Relaxed structures: P63/mmc Mg(10-10) on Immm Ti3B4(001)

6 cells of Mg(10-10) on 10 of Ti3B4(001), with [1-213] along [100]; the film is strained by +1.8% and −1.8% in the plane and +0.3% along its normal. The learned potential PET-MAD placed the film on the substrate, for up to three pairs of terminations. DFT then relaxed up to 6 Å on each side of the interface, with the rest of the substrate held and the rest of the film rigid, and the same atoms of each slab alone.

The strained slab of P63/mmc Mg(10-10) alone (Mg60), relaxed in r2SCAN+rVV10:
60
Lattice="-6.0667 0 0 -3.0333 -16.2702 0 0 0 25.6" pbc="T T F"
Mg -4.487 -16.247 6.941
Mg -6.003 -13.535 6.941
Mg -7.52 -10.823 6.941
Mg -2.97 -8.111 6.941
Mg -4.487 -5.4 6.941
Mg -6.003 -2.688 6.941
Mg -7.521 -16.246 7.708
Mg -2.971 -13.534 7.708
Mg -4.488 -10.822 7.708
Mg -6.005 -8.111 7.708
Mg -1.455 -5.399 7.708
Mg -2.971 -2.687 7.708
Mg -5.247 -14.892 9.633
Mg -6.764 -12.18 9.633
Mg -2.214 -9.469 9.633
Mg -3.731 -6.757 9.633
Mg -5.247 -4.045 9.633
Mg -0.697 -1.333 9.633
Mg -8.281 -14.89 10.496
Mg -3.731 -12.178 10.496
Mg -5.247 -9.467 10.496
Mg -6.764 -6.755 10.496
Mg -2.214 -4.043 10.496
Mg -3.731 -1.332 10.496
Mg -4.489 -16.248 12.345
Mg -6.006 -13.536 12.345
Mg -7.522 -10.825 12.345
Mg -2.973 -8.113 12.345
Mg -4.489 -5.401 12.345
Mg -6.006 -2.689 12.345
Mg -7.522 -16.248 13.254
Mg -2.972 -13.536 13.254
Mg -4.489 -10.825 13.254
Mg -6.006 -8.113 13.254
Mg -1.456 -5.401 13.254
Mg -2.973 -2.689 13.254
Mg -5.246 -14.89 15.104
Mg -6.763 -12.178 15.104
Mg -2.213 -9.467 15.104
Mg -3.729 -6.755 15.104
Mg -5.246 -4.043 15.104
Mg -0.696 -1.332 15.104
Mg -8.281 -14.892 15.966
Mg -3.731 -12.181 15.966
Mg -5.248 -9.469 15.966
Mg -6.764 -6.757 15.966
Mg -2.214 -4.045 15.966
Mg -3.731 -1.334 15.966
Mg -4.489 -16.247 17.891
Mg -6.006 -13.535 17.891
Mg -7.523 -10.824 17.891
Mg -2.973 -8.112 17.891
Mg -4.489 -5.4 17.891
Mg -6.006 -2.689 17.891
Mg -7.522 -16.249 18.66
Mg -2.972 -13.537 18.66
Mg -4.489 -10.825 18.66
Mg -6.005 -8.114 18.66
Mg -1.455 -5.402 18.66
Mg -2.972 -2.69 18.66
